Relaxed point defects in WNiP8 (P-31c)

Each is one defect in a periodic cell, named by the atoms that it adds and removes. Nearby atoms may have rearranged, and its site needn't be the most stable one. Unless it was free, the lattice is the bulk crystal's, which may come from another functional.

One interstitial He atom (HeNi2P16W2), relaxed in r2SCAN with the lattice free:
21
Lattice="6.2685 0.0073 -0.0315 9.3964 -5.4253 -0.0397 6.3128 0.0196 -8.8688" pbc="T T T"
P 12.509 -3.61 -8.544
He 14.668 -3.376 -8.231
P 20.048 -5.239 -7.535
P 16.867 -3.933 -7.532
P 13.245 -1.684 -7.507
W 9.451 -1.756 -6.565
P 17.577 -5.172 -5.821
P 14.54 -3.936 -5.804
P 11.838 -1.714 -5.8
P 12.578 -3.6 -4.781
Ni 6.306 0.013 -4.439
P 9.434 -1.788 -4.139
P 10.163 -3.678 -3.139
P 7.45 -1.473 -3.102
P 4.447 -0.229 -3.091
W 12.572 -3.595 -2.267
P 8.734 -3.675 -1.476
P 5.176 -1.475 -1.4
P 1.907 -0.232 -1.374
P 9.48 -1.758 -0.461
Ni 6.292 -0.025 -0.037
